Relaxed surfaces of Zr8NO3 (P2/m)

Miller indices refer to the conventional cell with roughly a = 5.2 Å, b = 6.5 Å, c = 5.6 Å, beta = 90.1°. A slab's termination, or an adsorbate's site, needn't be the most stable one. Unless it was free, the lattice is the bulk crystal's, which may come from another functional.

A (010) slab (2 N, 6 O and 16 Zr atoms), relaxed in r2SCAN with the first 12 atoms held:
24
Lattice="5.177 0 0 0.0211 5.7015 0 0 0 26.3424" pbc="T T F"
Zr 3.891 0.928 10.734
Zr 1.307 4.774 10.734
O 2.599 2.851 10.765
O 0 0 12.369
Zr 1.277 1.904 12.369
Zr 3.922 3.797 12.369
Zr 3.891 0.928 14.005
O 2.599 2.851 13.973
Zr 1.307 4.774 14.005
N 0 0 15.606
Zr 1.284 1.884 15.606
Zr 3.914 3.817 15.606
Zr 3.797 1.064 7.645
Zr 1.401 4.638 7.645
O 2.599 2.851 7.684
N 0 0 9.039
Zr 1.268 1.869 9.123
Zr 3.931 3.832 9.123
Zr 3.868 0.933 17.231
Zr 1.33 4.768 17.231
O 2.599 2.851 17.326
O 0 0 18.717
Zr 1.16 1.805 18.712
Zr 4.038 3.896 18.712

A (001) slab (2 N, 6 O and 16 Zr atoms), relaxed in r2SCAN:
24
Lattice="5.177 0 0 0 6.4732 0 0 0 26.403" pbc="T T F"
O 2.759 4.856 7.72
Zr 3.793 3.31 8.523
Zr 3.832 6.417 8.512
Zr 1.226 4.87 9.311
Zr 1.298 1.601 9.567
O 5.145 3.243 10.32
N 5.143 6.465 10.321
Zr 3.917 1.6 11.336
Zr 3.857 4.872 11.277
Zr 1.275 0.005 12.217
Zr 1.269 3.229 12.236
O 2.588 1.633 13.189
O 2.61 4.841 13.214
Zr 3.93 3.245 14.167
Zr 3.923 6.468 14.186
Zr 1.341 1.601 15.126
Zr 1.281 4.874 15.067
N 0.055 0.008 16.082
O 0.053 3.23 16.083
Zr 3.901 4.872 16.836
Zr 3.972 1.603 17.092
Zr 1.366 0.056 17.891
Zr 1.405 3.163 17.88
O 2.439 1.617 18.683

A (100) slab (4 N, 12 O and 32 Zr atoms), relaxed in r2SCAN:
48
Lattice="5.7015 0 0 0 12.9465 0 0 0 25.354" pbc="T T F"
O 2.74 4.85 7.836
O 2.74 8.096 7.836
Zr 3.803 6.473 8.705
Zr 0.797 1.54 8.806
Zr 3.783 3.32 8.786
Zr 3.783 9.626 8.786
Zr 0.797 11.407 8.806
Zr 3.736 0 8.906
Zr 0.962 4.83 8.853
Zr 0.962 8.117 8.853
N 5.697 0 10.142
O 0.005 3.227 10.135
N 5.7 6.473 10.086
O 0.005 9.72 10.135
Zr 1.907 3.22 11.335
Zr 4.766 4.878 11.323
Zr 1.891 6.473 11.337
Zr 4.766 8.069 11.323
Zr 1.907 9.727 11.335
Zr 1.864 0 11.387
Zr 4.77 1.616 11.371
Zr 4.77 11.33 11.371
O 2.873 1.637 12.697
O 2.848 4.837 12.657
O 2.848 8.11 12.657
O 2.873 11.31 12.697
Zr 3.829 0 14.017
Zr 0.955 1.596 14.031
Zr 3.814 3.253 14.019
Zr 0.951 4.857 13.983
Zr 3.856 6.473 13.967
Zr 0.951 8.09 13.983
Zr 3.814 9.693 14.019
Zr 0.955 11.351 14.031
O 0.014 3.247 15.219
N 0.024 6.473 15.212
O 0.014 9.7 15.219
N 0.021 0 15.268
Zr 1.984 6.473 16.448
Zr 4.759 1.643 16.501
Zr 4.924 4.934 16.548
Zr 4.924 8.013 16.548
Zr 4.759 11.303 16.501
Zr 1.917 0 16.649
Zr 1.938 3.153 16.568
Zr 1.938 9.793 16.568
O 2.98 1.623 17.518
O 2.98 11.324 17.518

A (120) slab (4 N, 12 O and 32 Zr atoms), relaxed in r2SCAN:
48
Lattice="5.7015 0 0 -0.0383 12.211 0 0 0 24.6392" pbc="T T F"
Zr 4.663 0.686 7.778
Zr 3.822 3.744 7.788
Zr 4.666 6.828 7.755
Zr 3.852 9.826 7.764
O 5.648 2.603 8.194
O 2.837 5.659 8.21
N 5.659 8.717 8.211
O 2.824 11.772 8.214
Zr 1.859 7.712 8.839
Zr 0.869 10.737 8.838
Zr 1.9 1.611 8.851
Zr 0.881 4.653 8.879
Zr 4.752 2.42 10.348
Zr 3.791 5.447 10.345
Zr 4.734 8.505 10.338
Zr 3.743 11.551 10.343
O 2.815 1.339 10.932
N -0.003 4.399 10.947
O 2.807 7.452 10.947
O -0.023 10.5 10.933
Zr 0.906 0.265 11.621
Zr 1.884 3.331 11.592
Zr 0.899 6.354 11.592
Zr 1.883 9.431 11.592
Zr 3.799 1.059 13.047
Zr 4.777 4.124 13.018
Zr 3.761 7.17 13.047
Zr 4.745 10.246 13.047
O 2.868 3.05 13.707
O 5.667 6.101 13.706
O 2.837 9.148 13.692
N 5.647 12.202 13.692
Zr 0.931 1.97 14.291
Zr 1.901 5.049 14.296
Zr 0.91 8.096 14.301
Zr 1.853 11.154 14.294
Zr 3.782 2.779 15.788
Zr 4.775 5.863 15.802
Zr 3.785 8.888 15.8
Zr 4.763 11.948 15.76
O 0.035 1.787 16.445
O 2.82 4.829 16.425
N -0.015 7.883 16.428
O 2.807 10.942 16.43
Zr 1.861 0.646 16.851
Zr 1.02 3.704 16.862
Zr 1.792 6.775 16.876
Zr 0.978 9.772 16.884

A (011) slab (6 N, 18 O and 48 Zr atoms), relaxed in r2SCAN:
72
Lattice="8.6261 0 0 -0.0253 10.3541 0 0 0 27.8356" pbc="T T F"
O 2.405 10.082 7.74
Zr 0.668 3.861 8.025
Zr 0.634 9.107 7.95
Zr 7.289 1.407 8.36
Zr 7.2 6.511 8.358
O 5.488 2.593 8.76
O 5.481 7.746 8.751
Zr 3.706 8.988 8.906
Zr 3.707 3.842 8.98
Zr 1.872 1.261 9.224
Zr 1.726 6.49 9.354
N 0.002 0.019 9.544
N 8.552 5.203 9.581
Zr 6.782 3.91 9.996
Zr 6.789 9.068 9.989
Zr 4.946 1.221 10.357
Zr 4.901 6.41 10.367
O 3.114 2.573 10.671
O 3.108 7.749 10.663
Zr 1.231 3.924 11.052
Zr 1.229 9.071 11.082
Zr 8.038 1.289 11.373
Zr 7.993 6.473 11.397
O 6.149 5.171 11.79
O 6.173 10.345 11.776
Zr 4.335 3.86 12.197
Zr 4.329 9.042 12.174
Zr 2.508 1.278 12.493
Zr 2.482 6.453 12.513
O 0.653 2.581 12.838
O 0.634 7.756 12.861
Zr 7.442 3.897 13.211
Zr 7.439 9.08 13.208
Zr 5.593 1.278 13.556
Zr 5.562 6.457 13.561
N 3.749 5.161 13.926
N 3.75 10.346 13.91
Zr 1.932 3.875 14.279
Zr 1.937 9.05 14.275
Zr 0.082 1.256 14.625
Zr 0.06 6.427 14.628
O 6.871 2.572 14.997
O 6.865 7.751 14.974
Zr 5.016 3.875 15.343
Zr 5.017 9.054 15.323
Zr 3.19 1.293 15.639
Zr 3.17 6.466 15.662
O 1.35 10.337 16.045
O 1.326 5.162 16.06
Zr 8.132 9.034 16.439
Zr 8.112 3.864 16.463
Zr 6.294 1.229 16.783
Zr 6.27 6.437 16.753
O 4.41 2.58 17.165
O 4.391 7.758 17.173
Zr 2.579 3.933 17.479
Zr 2.598 9.098 17.469
Zr 0.743 1.244 17.839
Zr 0.71 6.439 17.846
N 7.522 5.134 18.292
N 7.573 10.304 18.255
Zr 5.773 9.017 18.481
Zr 5.652 3.892 18.611
Zr 3.818 1.311 18.855
Zr 3.793 6.52 18.93
O 2.036 2.561 19.076
O 2.018 7.761 19.084
Zr 0.235 3.746 19.476
Zr 0.299 8.996 19.478
Zr 6.856 1.292 19.811
Zr 6.865 6.4 19.885
O 5.094 5.426 20.095

A (110) slab (3 N, 9 O and 24 Zr atoms), relaxed in r2SCAN with the first 15 atoms held:
36
Lattice="5.7015 0 0 -0.0192 8.2888 0 0 0 27.1245" pbc="T T F"
Zr 1.909 1.735 11.51
Zr 3.813 5.853 11.543
O 2.841 7.947 11.538
Zr 4.778 2.999 12.547
N 0 5.055 12.54
Zr 0.923 7.111 12.533
O 2.86 2.164 13.542
Zr 1.889 4.258 13.537
Zr 3.812 0.087 13.57
Zr 4.778 5.5 14.548
Zr 0.942 1.377 14.576
O 0 7.583 14.562
Zr 3.832 2.619 15.586
O 2.86 4.714 15.581
Zr 1.909 6.79 15.553
Zr 3.795 0.802 7.779
Zr 0.719 1.998 8.524
N 5.673 8.233 8.545
Zr 4.665 6.312 8.643
O 2.843 5.425 9.524
Zr 1.868 7.505 9.474
Zr 3.758 3.298 9.611
Zr 0.945 4.644 10.479
Zr 4.775 0.428 10.611
O 0.006 2.529 10.552
Zr 0.959 3.879 16.531
N 0.03 1.809 16.552
Zr 4.748 8.036 16.626
Zr 1.911 1.066 17.593
Zr 3.779 5.17 17.6
O 2.841 7.253 17.617
Zr 0.996 6.385 18.387
Zr 4.795 2.368 18.501
O 5.687 4.461 18.594
O 3.015 1.835 19.372
Zr 1.88 3.51 19.397

A (101) slab (3 N, 9 O and 24 Zr atoms), relaxed in r2SCAN with the first 12 atoms held:
36
Lattice="6.4732 0 0 0 7.687 0 0 0 25.2353" pbc="T T F"
Zr 0 4.009 11.348
Zr 3.237 4.029 11.34
Zr 3.237 7.131 11.948
Zr 0 7.151 11.94
Zr 1.601 1.921 13.232
Zr 4.872 1.921 13.232
N 0 3.472 13.564
O 3.237 3.472 13.564
O 1.633 7.316 13.564
O 4.841 7.316 13.564
Zr 1.601 5.023 13.895
Zr 4.872 5.023 13.895
Zr 3.237 0.514 7.642
Zr 0 0.455 7.656
Zr 3.237 3.548 8.183
Zr 0 3.554 8.199
Zr 1.606 6.11 9.387
Zr 4.867 6.11 9.387
O 1.63 3.862 9.689
O 4.843 3.862 9.689
N 0 7.675 9.779
O 3.237 7.686 9.793
Zr 1.597 1.562 10.084
Zr 4.876 1.562 10.084
Zr 0 7.495 15.152
Zr 3.237 7.492 15.164
Zr 0 2.972 15.797
Zr 3.237 2.953 15.803
Zr 1.583 5.378 17.008
Zr 4.891 5.378 17.008
O 1.634 2.89 17.282
O 4.839 2.89 17.282
N 0 6.852 17.483
O 3.237 6.86 17.537
Zr 1.595 0.801 17.575
Zr 4.878 0.801 17.575

A (111) slab (4 N, 12 O and 32 Zr atoms), relaxed in r2SCAN with the first 18 atoms held:
48
Lattice="7.687 0 0 3.4724 7.5264 0 0 0 27.9408" pbc="T T F"
Zr 4.009 0.828 11.606
Zr 5.023 6.318 11.901
O 7.316 6.122 12.17
Zr 9.608 5.98 12.471
Zr 7.131 3.918 12.741
N 0 0 13.003
Zr 4.029 3.608 13.264
Zr 1.551 1.546 13.535
O 3.844 1.404 13.836
Zr 6.136 1.208 14.105
Zr 7.151 6.698 14.399
O 7.687 2.784 14.654
Zr 4.009 6.396 14.909
Zr 9.238 4.359 15.203
O 3.844 4.163 15.472
Zr 6.136 4.021 15.774
Zr 3.659 1.959 16.044
N 7.687 5.567 16.305
Zr 5.554 5.092 7.733
Zr 2.975 3.164 7.939
O 6.797 6.756 8.17
Zr 7.46 2.737 8.504
Zr 4.9 0.692 8.565
O 7.171 0.594 8.776
Zr 1.844 0.46 9.175
Zr 2.939 5.902 9.417
N 3.47 1.959 9.697
Zr 7.546 5.595 9.959
Zr 5.035 3.505 10.288
O 7.321 3.368 10.576
Zr 1.917 3.163 10.816
Zr 7.123 1.109 11.105
O 3.477 4.768 11.352
Zr 8.274 1.649 16.561
Zr 9.242 7.108 16.845
O 3.841 6.963 17.117
Zr 6.122 6.766 17.398
Zr 3.63 4.715 17.685
O 4.22 0.857 17.966
Zr 8.2 4.453 18.276
Zr 5.865 2.375 18.447
O 8.199 2.196 18.897
Zr 2.758 2.156 19.085
Zr 0.226 0.058 19.196
N 4.35 3.507 19.455
Zr 8.141 7.114 19.742
Zr 5.649 5.053 20.027
O 7.678 5.275 20.4

A (22-1) slab (6 N, 18 O and 48 Zr atoms), relaxed in r2SCAN:
72
Lattice="8.2888 0 0 3.2599 12.1096 0 0 0 25.1508" pbc="T T F"
Zr 6.73 2.817 7.636
Zr 5.197 5.895 7.65
Zr 4.229 8.81 7.613
O 5.691 0.587 7.71
N 3.201 6.652 7.741
Zr 11.036 11.939 7.705
O 8.614 3.71 7.974
O 6.132 9.733 7.994
Zr 2.376 4.571 8.13
Zr 8.141 10.611 8.142
Zr 9.601 7.597 8.223
Zr 3.802 1.539 8.27
Zr 0.821 2.079 9.398
Zr 7.911 5.192 9.401
Zr 6.586 8.138 9.417
Zr 5.388 11.243 9.369
O 2.918 3.022 9.677
O 8.671 9.082 9.662
O 5.78 6.021 9.757
N 3.277 12.079 9.753
Zr 4.99 3.928 10.008
Zr 10.761 9.985 10.002
Zr 6.213 0.879 10.064
Zr 3.684 6.935 10.06
Zr 3.33 1.463 11.343
Zr 2.064 4.496 11.302
Zr 9.106 7.501 11.321
Zr 7.87 10.546 11.325
O 5.413 2.355 11.63
N 8.298 5.378 11.616
O 2.916 8.401 11.632
O 5.777 11.429 11.602
Zr 0.429 0.182 11.929
Zr 7.51 3.258 11.912
Zr 4.991 9.298 11.91
Zr 6.242 6.235 11.964
Zr 5.847 0.755 13.238
Zr 4.64 3.832 13.222
Zr 3.338 6.825 13.241
Zr 10.375 9.888 13.187
O 7.945 1.659 13.521
O 2.551 4.694 13.549
O 5.412 7.722 13.519
N 8.319 10.746 13.535
Zr 1.738 2.551 13.808
Zr 8.747 5.577 13.825
Zr 7.511 8.622 13.83
Zr 6.265 11.627 13.849
Zr 0.079 0.085 15.142
Zr 7.145 3.134 15.086
Zr 5.856 6.138 15.148
Zr 4.644 9.188 15.091
N 5.051 4.044 15.398
O 10.837 10.102 15.393
O 2.151 0.991 15.473
O 7.946 7.041 15.489
Zr 10.031 7.985 15.733
Zr 8.706 10.931 15.749
Zr 4.248 1.934 15.753
Zr 2.94 4.88 15.782
Zr 1.267 2.475 16.88
Zr 7.017 8.526 16.927
Zr 8.477 5.513 17.009
Zr 5.953 11.552 17.021
O 4.743 0.304 17.177
O 2.197 6.39 17.157
O 7.666 3.427 17.441
Zr 5.581 4.184 17.446
N 5.128 9.472 17.41
Zr 6.628 1.197 17.515
Zr 4.099 7.313 17.537
Zr 3.131 10.228 17.501

A (11-1) slab (8 N, 24 O and 64 Zr atoms), relaxed in r2SCAN:
96
Lattice="8.2888 0 0 -1.7955 13.9981 0 0 0 28.174" pbc="T T F"
O 5.672 1.666 7.475
Zr 6.722 3.34 7.943
Zr 1.57 10.425 8.031
Zr 3.825 2.003 8.194
Zr 7.039 8.92 8.206
O 0.397 3.92 8.475
O 3.591 10.922 8.457
Zr 5.242 6.223 8.716
Zr 0.187 13.231 8.719
Zr 2.335 4.852 8.855
Zr 5.592 11.795 8.852
N 6.457 13.846 9.048
N 3.227 6.874 9.071
Zr 4.06 9.016 9.422
Zr 0.788 2.006 9.464
Zr 6.25 0.766 9.592
Zr 1.209 7.782 9.667
O 2.872 2.919 9.963
O 6.134 9.897 9.975
Zr -0.391 5.088 10.272
Zr 2.839 12.073 10.278
Zr 5.009 3.695 10.508
Zr -0.068 10.692 10.564
O 5.771 5.839 10.805
O 0.721 12.824 10.816
Zr 3.332 0.944 11.072
Zr 6.571 7.954 11.092
Zr 3.668 6.557 11.353
Zr -1.378 13.551 11.352
O 5.436 1.736 11.601
O 0.392 8.737 11.625
Zr 2.067 3.894 11.882
Zr 5.313 10.887 11.889
Zr 7.509 2.545 12.126
Zr 2.475 9.542 12.136
N 0.023 4.652 12.439
N 3.269 11.648 12.451
Zr 0.801 6.775 12.729
Zr 4.042 13.765 12.723
Zr 6.247 5.405 12.985
Zr 1.21 12.414 13
O 7.929 0.567 13.247
O 2.887 7.574 13.254
Zr 4.626 2.722 13.557
Zr -0.419 9.725 13.569
Zr 1.733 1.344 13.791
Zr 4.972 8.343 13.812
O 2.539 3.482 14.084
O 5.789 10.48 14.09
Zr 3.356 5.619 14.362
Zr 6.596 12.618 14.383
Zr 0.459 4.237 14.605
Zr 3.703 11.24 14.617
O 5.441 6.388 14.921
O 0.399 13.396 14.927
Zr 7.118 1.549 15.174
Zr 2.081 8.557 15.189
Zr -0.762 7.187 15.445
Zr 4.287 0.197 15.451
N 5.06 2.314 15.723
N 0.016 9.31 15.735
Zr 5.853 4.42 16.038
Zr 0.819 11.417 16.048
Zr 3.016 3.075 16.285
Zr 6.261 10.068 16.292
O -0.352 5.225 16.549
O 2.892 12.226 16.573
Zr 1.417 0.411 16.822
Zr 4.66 7.405 16.821
Zr 1.757 6.008 17.082
Zr 4.997 13.018 17.102
O 7.607 1.138 17.358
O 2.557 8.123 17.369
Zr 0.107 3.27 17.61
Zr 3.32 10.268 17.666
Zr 5.489 1.889 17.896
Zr 0.43 8.874 17.902
O 2.194 4.065 18.199
O 5.457 11.043 18.211
Zr 7.119 6.18 18.507
Zr 2.079 13.197 18.582
Zr -0.748 11.956 18.71
Zr 4.268 4.946 18.752
N 1.871 0.116 19.126
N 5.101 7.088 19.103
Zr 2.737 2.168 19.322
Zr 5.994 9.11 19.319
Zr 8.141 0.731 19.455
Zr 3.086 7.739 19.458
O 4.738 3.04 19.717
O -0.357 10.042 19.699
Zr 1.289 5.042 19.968
Zr 4.504 11.959 19.98
Zr 6.758 3.537 20.143
Zr 1.606 10.622 20.231
O 2.656 12.296 20.699

A (023) slab (7 N, 21 O and 56 Zr atoms), relaxed in r2SCAN:
84
Lattice="5.177 0 0 0.0422 22.5201 0 0 0 24.8888" pbc="T T F"
Zr 3.929 1.613 7.627
O 2.626 5.526 7.608
Zr 3.803 7.234 7.633
Zr 1.143 9.45 7.588
Zr 4.009 12.855 7.573
O 2.65 16.766 7.649
Zr 3.873 18.489 7.627
O 5.127 22.397 7.631
Zr 1.402 3.813 7.665
N 5.121 11.125 7.684
Zr 1.394 15.077 7.682
Zr 1.166 20.673 7.652
O 2.629 2.681 9.099
O 5.122 8.351 9.063
Zr 3.782 10.197 9.138
O 2.657 13.977 9.064
N 5.141 19.601 9.077
Zr 1.228 0.869 9.165
Zr 3.961 4.589 9.171
Zr 1.299 6.494 9.196
Zr 1.297 12.132 9.16
Zr 3.99 15.842 9.166
Zr 1.336 17.79 9.187
Zr 3.799 21.45 9.15
Zr 3.902 1.799 10.792
Zr 1.353 3.734 10.833
N 0.022 5.558 10.801
Zr 3.894 7.406 10.79
Zr 1.222 9.321 10.836
O 2.585 11.185 10.805
Zr 3.928 13.07 10.795
O 0.041 16.828 10.801
Zr 3.902 18.7 10.768
Zr 1.221 20.586 10.813
O 2.584 22.461 10.801
Zr 1.37 14.958 10.873
O 5.177 2.791 12.444
Zr 3.905 4.667 12.425
Zr 1.294 6.538 12.425
O 2.606 8.424 12.436
Zr 3.913 10.291 12.441
Zr 1.299 12.198 12.441
N 5.198 14.051 12.444
Zr 3.921 15.904 12.448
Zr 1.306 17.811 12.448
Zr 1.272 0.915 12.464
O 2.613 19.678 12.453
Zr 3.925 21.564 12.463
Zr 3.849 13.145 14.016
N 5.155 0.024 14.087
Zr 3.824 1.848 14.056
Zr 1.275 3.783 14.096
O 2.635 5.641 14.087
Zr 3.998 7.516 14.076
Zr 1.318 9.402 14.121
O 5.179 11.274 14.088
Zr 1.291 15.032 14.094
O 2.635 16.918 14.084
Zr 3.997 18.781 14.053
Zr 1.325 20.696 14.098
Zr 1.216 0.993 15.718
Zr 3.949 4.713 15.724
Zr 1.421 6.652 15.738
Zr 3.883 10.312 15.702
Zr 1.23 12.26 15.723
Zr 3.923 15.97 15.729
Zr 3.92 21.608 15.692
O 2.548 2.901 15.79
N 0.078 8.501 15.812
O 2.562 14.125 15.825
Zr 1.437 17.906 15.751
O 0.098 19.751 15.826
Zr 3.775 1.769 17.223
Zr 4.054 7.429 17.236
O 2.569 11.336 17.239
Zr 3.825 13.025 17.207
N 0.098 16.977 17.205
O 2.551 0.056 17.28
Zr 1.248 3.969 17.262
O 0.093 5.705 17.258
Zr 1.347 9.613 17.262
Zr 1.21 15.248 17.316
Zr 4.077 18.652 17.301
Zr 1.416 20.868 17.256

A (021) slab (4 N, 12 O and 32 Zr atoms), relaxed in r2SCAN with the first 16 atoms held:
48
Lattice="5.177 0 0 0.0422 13.1122 0 0 0 25.3411" pbc="T T F"
Zr 3.891 0.016 11.235
Zr 3.914 3.32 11.269
Zr 3.912 6.556 11.265
Zr 3.943 9.858 11.259
O 2.599 1.673 12.212
N 0.021 4.958 12.199
O 2.62 8.243 12.187
O 0.042 11.514 12.199
Zr 1.277 0.058 13.139
Zr 1.307 3.361 13.134
Zr 1.305 6.597 13.129
Zr 1.328 9.9 13.163
Zr 3.912 4.975 14.05
Zr 3.922 1.704 14.074
Zr 3.935 8.278 14.084
Zr 3.933 11.514 14.08
Zr 1.263 3.304 7.59
Zr 1.361 6.557 7.587
Zr 1.284 9.783 7.594
Zr 1.298 13.097 7.588
Zr 3.914 1.637 8.508
Zr 3.902 4.923 8.488
Zr 3.913 8.19 8.492
Zr 3.936 11.478 8.507
O 2.581 3.288 9.348
N 0.02 -0.001 9.361
O 0.045 6.56 9.35
O 2.6 9.83 9.365
Zr 1.292 1.631 10.319
Zr 1.297 8.204 10.336
Zr 1.34 11.505 10.315
Zr 1.309 4.931 10.356
O 2.598 0.07 15.049
O 0.029 3.363 15.047
N 0.05 9.913 15.049
O 2.603 6.63 15.056
Zr 1.317 1.761 16.022
Zr 1.316 5.032 16.017
Zr 1.297 8.306 15.995
Zr 1.321 11.552 15.991
Zr 3.907 0.12 16.879
Zr 3.914 3.405 16.856
Zr 3.932 6.687 16.866
Zr 3.941 9.938 16.87
N 5.006 1.762 17.479
O 2.801 5.069 17.539
O 2.832 11.569 17.529
O 5 8.3 17.595

A (221) slab (6 N, 18 O and 48 Zr atoms), relaxed in r2SCAN with the first 28 atoms held:
72
Lattice="8.2888 0 0 -3.2071 12.0875 0 0 0 26.441" pbc="T T F"
Zr 3.681 0.199 11.325
Zr 4.977 3.237 11.314
Zr 6.248 6.25 11.345
Zr -0.776 9.301 11.313
N 0.013 5.373 11.649
O 5.417 8.392 11.64
O 2.554 11.417 11.649
O 2.898 2.354 11.657
Zr 0.802 1.445 11.985
Zr 2.067 4.496 11.953
Zr 3.338 7.509 11.984
Zr 4.635 10.547 11.973
Zr -0.789 3.928 13.22
Zr 0.46 6.914 13.232
Zr 1.757 9.951 13.221
Zr 6.235 0.877 13.252
O 5.404 3.019 13.548
N 0 0 13.556
O 2.541 6.044 13.556
O -0.322 9.069 13.564
Zr 3.325 2.136 13.891
Zr 4.621 5.174 13.88
Zr 5.87 8.159 13.892
Zr -1.153 11.211 13.86
Zr 0.447 1.54 15.139
Zr 1.744 4.578 15.128
Zr 4.28 10.643 15.127
Zr 3.015 7.591 15.159
O 6.042 1.124 7.738
Zr -0.151 1.892 7.708
Zr 1.289 4.849 7.651
Zr 3.88 11.097 7.696
O 0.09 7.115 7.83
N 3.21 4.161 7.987
O -2.607 10.007 7.984
Zr 5.156 3.227 8.106
Zr -0.526 9.177 8.189
Zr 4.134 0.16 8.303
Zr 6.645 6.11 8.319
Zr 2.481 2.57 9.396
Zr 4.983 8.612 9.445
Zr 3.674 5.642 9.497
Zr -2.018 11.667 9.451
O 5.745 4.68 9.742
N 0.025 10.752 9.666
O 0.369 1.72 9.801
O 2.93 7.752 9.786
Zr 0.816 6.813 10.034
Zr 2.109 9.848 9.994
Zr 6.551 0.804 10.094
Zr -0.44 3.83 10.075
O 2.513 0.674 15.429
O -0.371 3.658 15.418
O 2.168 9.716 15.429
N 5.062 6.714 15.519
Zr 1.378 11.846 15.726
Zr -1.172 5.78 15.774
Zr 0.051 8.874 15.823
Zr 5.798 2.761 15.898
Zr 4.144 5.264 16.922
Zr -1.508 11.263 16.942
Zr 2.998 2.153 17.029
Zr 5.604 8.222 17.03
O -0.667 7.368 17.195
N 5.047 1.31 17.376
Zr 0.161 3.536 17.513
O 2.245 4.282 17.484
Zr 2.728 9.627 17.539
O 4.833 10.325 17.488
Zr 7.051 0.409 17.574
Zr 1.227 6.509 17.566
Zr 1.087 11.895 18.668

A (10-1) slab (3 N, 9 O and 24 Zr atoms), relaxed in r2SCAN:
36
Lattice="6.4732 0 0 0 7.7154 0 0 0 25.8028" pbc="T T F"
Zr 1.589 4.397 7.659
Zr 4.884 4.397 7.659
Zr 0 1.98 8.816
Zr 3.237 1.98 8.842
O 1.639 0.379 9.023
O 4.834 0.379 9.023
N 0 4.18 9.124
O 3.237 4.168 9.128
Zr 0 6.494 9.336
Zr 3.237 6.496 9.353
Zr 1.597 4.076 10.673
Zr 4.876 4.076 10.673
Zr 1.596 0.931 11.322
Zr 4.877 0.931 11.322
Zr 0 6.202 12.57
Zr 3.237 6.198 12.558
N 0 0.74 12.901
O 3.237 0.74 12.901
O 1.636 4.597 12.901
O 4.837 4.597 12.901
Zr 0 2.993 13.233
Zr 3.237 2.997 13.245
Zr 1.596 0.548 14.481
Zr 4.877 0.548 14.481
Zr 1.597 5.118 15.13
Zr 4.876 5.118 15.13
Zr 3.237 2.698 16.45
Zr 0 2.701 16.467
N 0 5.015 16.679
O 3.237 5.026 16.675
O 1.639 1.1 16.779
O 4.834 1.1 16.779
Zr 0 7.214 16.987
Zr 3.237 7.215 16.96
Zr 1.589 4.797 18.144
Zr 4.884 4.797 18.144

A (101) slab (6 N, 18 O and 48 Zr atoms), relaxed in r2SCAN:
72
Lattice="6.4732 0 0 0 15.3741 0 0 0 27.1278" pbc="T T F"
Zr 0 0.517 7.727
Zr 3.237 0.583 7.713
Zr 0 3.55 8.245
Zr 3.237 3.538 8.227
Zr 1.588 6.192 9.41
Zr 4.885 6.192 9.41
Zr 1.603 13.732 9.419
Zr 4.87 13.732 9.419
O 3.237 7.827 9.547
N 0 7.827 9.587
O 1.628 3.93 9.731
O 4.845 3.93 9.731
O 1.639 11.605 9.779
O 4.834 11.605 9.779
N 0 15.347 9.814
O 3.237 15.351 9.824
Zr 1.596 1.542 10.149
Zr 4.877 1.542 10.149
Zr 1.582 9.335 10.058
Zr 4.891 9.335 10.058
Zr 3.237 4.073 11.332
Zr 0 11.68 11.336
Zr 3.237 11.706 11.334
Zr 0 4.045 11.352
Zr 0 7.168 11.909
Zr 3.237 7.172 11.899
Zr 0 14.804 11.961
Zr 3.237 14.784 11.973
Zr 1.603 1.899 13.24
Zr 4.87 1.899 13.24
Zr 1.599 9.613 13.199
Zr 4.874 9.613 13.199
O 1.634 7.325 13.524
O 4.84 7.325 13.524
N 0 3.472 13.564
O 3.237 3.472 13.564
N 0 11.159 13.564
O 3.237 11.159 13.564
O 1.634 14.994 13.604
O 4.84 14.994 13.604
Zr 1.603 5.046 13.888
Zr 4.87 5.046 13.888
Zr 1.599 12.706 13.928
Zr 4.874 12.706 13.928
Zr 0 7.515 15.167
Zr 3.237 7.535 15.154
Zr 3.237 15.147 15.229
Zr 0 15.151 15.219
Zr 0 2.9 15.776
Zr 3.237 2.872 15.796
Zr 0 10.639 15.792
Zr 3.237 10.613 15.794
Zr 1.596 5.402 16.979
Zr 4.877 5.402 16.979
Zr 1.582 12.984 17.07
Zr 4.891 12.984 17.07
N 0 6.972 17.313
O 3.237 6.968 17.304
O 1.639 10.714 17.349
O 4.834 10.714 17.349
O 1.628 3.015 17.397
O 4.845 3.015 17.397
N 0 14.492 17.54
O 3.237 14.492 17.58
Zr 1.588 0.753 17.718
Zr 4.885 0.753 17.718
Zr 1.603 8.586 17.709
Zr 4.87 8.586 17.709
Zr 0 3.395 18.883
Zr 3.237 3.407 18.901
Zr 0 6.428 19.401
Zr 3.237 6.362 19.414
